Relaxed crystal structures

PtSn3O8 (Pmn21), relaxed in r2SCAN+rVV10:
{"group": "Pmn2_1", "cell": {"a": 3.188, "b": 18.647, "c": 4.705}, "sites": [["Pt", "2a", 0, 0.9428, 0], ["Sn", "2a", 0, 0.1797, 0.0005], ["Sn", "2a", 0, 0.4359, 0.0017], ["Sn", "2a", 0, 0.6923, 0.0019], ["O", "2a", 0, 0.0026, 0.3524], ["O", "2a", 0, 0.873, 0.6782], ["O", "2a", 0, 0.2577, 0.3079], ["O", "2a", 0, 0.1105, 0.6564], ["O", "2a", 0, 0.5146, 0.3059], ["O", "2a", 0, 0.3573, 0.697], ["O", "2a", 0, 0.7697, 0.3118], ["O", "2a", 0, 0.6137, 0.6974]]}

Pt16O31 (Pm), no spin, relaxed in r2SCAN+rVV10:
{"group": "Pm", "cell": {"a": 8.997, "b": 6.266, "c": 8.981, "beta": 90.26}, "sites": [["Pt", "1a", 0.0087, 0, 0.0087], ["Pt", "1a", 0.5, 0, -0.0014], ["Pt", "1a", -0.0019, 0, 0.4999], ["Pt", "1a", 0.4976, 0, 0.498], ["Pt", "1b", 0, 0.5, 0], ["Pt", "1b", 0.4983, 0.5, -0.0003], ["Pt", "1b", -0.0009, 0.5, 0.498], ["Pt", "1b", 0.4961, 0.5, 0.4966], ["Pt", "2c", 0.2445, 0.2392, 0.2447], ["Pt", "2c", 0.7502, 0.25, 0.2487], ["Pt", "2c", 0.2488, 0.2501, 0.7492], ["Pt", "2c", 0.7491, 0.25, 0.7495], ["O", "1a", 0.6299, 0, 0.1789], ["O", "1a", 0.1276, 0, 0.6804], ["O", "1a", 0.6285, 0, 0.6784], ["O", "1a", 0.3671, 0, 0.3158], ["O", "1a", 0.8745, 0, 0.3155], ["O", "1a", 0.3696, 0, 0.8184], ["O", "1a", 0.8683, 0, 0.8228], ["O", "1b", 0.1291, 0.5, 0.1768], ["O", "1b", 0.6281, 0.5, 0.1807], ["O", "1b", 0.1285, 0.5, 0.6789], ["O", "1b", 0.6298, 0.5, 0.6756], ["O", "1b", 0.3652, 0.5, 0.3179], ["O", "1b", 0.8696, 0.5, 0.3186], ["O", "1b", 0.3702, 0.5, 0.8179], ["O", "1b", 0.8683, 0.5, 0.8198], ["O", "2c", 0.1166, 0.2465, 0.4254], ["O", "2c", 0.6174, 0.2499, 0.4273], ["O", "2c", 0.1219, 0.2516, 0.9307], ["O", "2c", 0.6197, 0.2512, 0.9296], ["O", "2c", 0.3782, 0.247, 0.0679], ["O", "2c", 0.8829, 0.2488, 0.0719], ["O", "2c", 0.3771, 0.2499, 0.568], ["O", "2c", 0.879, 0.2506, 0.5698]]}

MnSn3O8 (Cmmm), relaxed in r2SCAN+rVV10:
{"group": "Cmmm", "cell": {"a": 6.587, "b": 6.574, "c": 18.748}, "sites": [["Mn", "2a", 0, 0, 0], ["Mn", "4l", 0, 0.5, 0.0734], ["Sn", "4k", 0, 0, 0.1551], ["Sn", "4l", 0, 0.5, 0.2394], ["Sn", "4k", 0, 0, 0.3274], ["Sn", "4l", 0, 0.5, 0.4132], ["Sn", "2d", 0, 0, 0.5], ["O", "4g", 0.3055, 0, 0], ["O", "8n", 0, 0.2013, 0.0718], ["O", "8o", 0.3122, 0, 0.1516], ["O", "8n", 0, 0.1932, 0.2409], ["O", "8o", 0.3064, 0, 0.3265], ["O", "8n", 0, 0.1938, 0.4136], ["O", "4h", 0.3063, 0, 0.5]]}

MnSn5O12 (Pmmm), relaxed in r2SCAN+rVV10:
{"group": "Pmmm", "cell": {"a": 6.654, "b": 19.87, "c": 3.152}, "sites": [["Mn", "1a", 0, 0, 0], ["Mn", "1d", 0.5, 0, 0.5], ["Sn", "2o", 0.5, 0.1597, 0], ["Sn", "2n", 0, 0.1613, 0.5], ["Sn", "2m", 0, 0.3305, 0], ["Sn", "2p", 0.5, 0.3299, 0.5], ["Sn", "1f", 0.5, 0.5, 0], ["Sn", "1g", 0, 0.5, 0.5], ["O", "2i", 0.311, 0, 0], ["O", "2n", 0, 0.0575, 0.5], ["O", "4y", 0.1946, 0.1611, 0], ["O", "2p", 0.5, 0.094, 0.5], ["O", "2p", 0.5, 0.2262, 0.5], ["O", "4y", 0.3053, 0.3301, 0], ["O", "2n", 0, 0.2644, 0.5], ["O", "2n", 0, 0.3966, 0.5], ["O", "2k", 0.1947, 0.5, 0], ["O", "2p", 0.5, 0.4336, 0.5]]}

MnSn3O8 (Pmmm), relaxed in r2SCAN+rVV10:
{"group": "Pmmm", "cell": {"a": 6.605, "b": 13.136, "c": 6.256}, "sites": [["Mn", "1a", 0, 0, 0], ["Mn", "2s", 0.5, 0, 0.2472], ["Mn", "1g", 0, 0.5, 0.5], ["Sn", "1c", 0, 0, 0.5], ["Sn", "2o", 0.5, 0.2448, 0], ["Sn", "2p", 0.5, 0.2408, 0.5], ["Sn", "4u", 0, 0.2495, 0.25], ["Sn", "1e", 0, 0.5, 0], ["Sn", "2t", 0.5, 0.5, 0.2538], ["O", "2i", 0.3118, 0, 0], ["O", "2j", 0.3185, 0, 0.5], ["O", "4u", 0, 0.0931, 0.2313], ["O", "4y", 0.1951, 0.2565, 0], ["O", "4z", 0.1945, 0.2395, 0.5], ["O", "4v", 0.5, 0.1428, 0.2463], ["O", "4v", 0.5, 0.3435, 0.2541], ["O", "2k", 0.3053, 0.5, 0], ["O", "2l", 0.2937, 0.5, 0.5], ["O", "4u", 0, 0.4058, 0.2681]]}

MnSn3O8 (Pmmm), relaxed in r2SCAN+rVV10:
{"group": "Pmmm", "cell": {"a": 6.592, "b": 19.726, "c": 6.255}, "sites": [["Mn", "1a", 0, 0, 0], ["Mn", "2s", 0.5, 0, 0.2474], ["Mn", "2n", 0, 0.3329, 0.5], ["Mn", "1h", 0.5, 0.5, 0.5], ["Sn", "1c", 0, 0, 0.5], ["Sn", "2o", 0.5, 0.1626, 0], ["Sn", "2p", 0.5, 0.1608, 0.5], ["Sn", "4u", 0, 0.1661, 0.2499], ["Sn", "2m", 0, 0.333, 0], ["Sn", "4v", 0.5, 0.3331, 0.2553], ["Sn", "1f", 0.5, 0.5, 0], ["Sn", "2r", 0, 0.5, 0.2571], ["O", "2i", 0.3117, 0, 0], ["O", "2j", 0.3184, 0, 0.5], ["O", "4u", 0, 0.062, 0.2314], ["O", "4y", 0.1951, 0.1707, 0], ["O", "4z", 0.1945, 0.1596, 0.5], ["O", "4v", 0.5, 0.0951, 0.2469], ["O", "4v", 0.5, 0.2289, 0.2529], ["O", "4y", 0.3063, 0.3354, 0], ["O", "4z", 0.2926, 0.3312, 0.5], ["O", "4u", 0, 0.2702, 0.2669], ["O", "4u", 0, 0.3956, 0.2669], ["O", "2k", 0.1926, 0.5, 0], ["O", "2l", 0.2085, 0.5, 0.5], ["O", "4v", 0.5, 0.4374, 0.2664]]}

Sn5GeO12 (Pmmm), relaxed in r2SCAN+rVV10:
{"group": "Pmmm", "cell": {"a": 6.65, "b": 19.889, "c": 3.151}, "sites": [["Ge", "1a", 0, 0, 0], ["Ge", "1d", 0.5, 0, 0.5], ["Sn", "2o", 0.5, 0.1598, 0], ["Sn", "2n", 0, 0.1619, 0.5], ["Sn", "2m", 0, 0.3308, 0], ["Sn", "2p", 0.5, 0.3299, 0.5], ["Sn", "1f", 0.5, 0.5, 0], ["Sn", "1g", 0, 0.5, 0.5], ["O", "2i", 0.3074, 0, 0], ["O", "2n", 0, 0.0588, 0.5], ["O", "4y", 0.1952, 0.1619, 0], ["O", "2p", 0.5, 0.0933, 0.5], ["O", "2p", 0.5, 0.226, 0.5], ["O", "4y", 0.3054, 0.3301, 0], ["O", "2n", 0, 0.2649, 0.5], ["O", "2n", 0, 0.3968, 0.5], ["O", "2k", 0.1948, 0.5, 0], ["O", "2p", 0.5, 0.4336, 0.5]]}

MnSn3O8 (P21/c), relaxed in r2SCAN+rVV10:
{"group": "P2_1/c", "cell": {"a": 10.457, "b": 4.67, "c": 5.586, "beta": 97.75}, "sites": [["Mn", "2a", 0, 0, 0], ["Sn", "4e", 0.239, 0.0034, 0.744], ["Sn", "2d", 0.5, 0, 0.5], ["O", "4e", 0.0645, 0.2873, 0.2429], ["O", "4e", 0.1627, 0.6734, 0.5309], ["O", "4e", 0.3203, 0.3118, 0.9714], ["O", "4e", 0.4195, 0.6884, 0.275]]}

MnSn3O8 (P2/c), relaxed in r2SCAN+rVV10:
{"group": "P2/c", "cell": {"a": 9.238, "b": 5.619, "c": 5.101, "beta": 91.04}, "sites": [["Mn", "2e", 0, 0.1429, 0.25], ["Sn", "2f", 0.5, 0.1734, 0.25], ["Sn", "4g", 0.2379, 0.6701, 0.2391], ["O", "4g", 0.1225, 0.3741, 0.3965], ["O", "4g", 0.1065, 0.8992, 0.4344], ["O", "4g", 0.6405, 0.3994, 0.4318], ["O", "4g", 0.6195, 0.8962, 0.4251]]}

MnSnO4 (Pbcn), relaxed in r2SCAN+rVV10:
{"group": "Pbcn", "cell": {"a": 4.511, "b": 5.505, "c": 10.072}, "sites": [["Mn", "4a", 0, 0, 0], ["Sn", "4c", 0, 0.6862, 0.25], ["O", "8d", 0.2599, 0.2456, 0.0774], ["O", "8d", 0.7136, 0.4691, 0.1571]]}
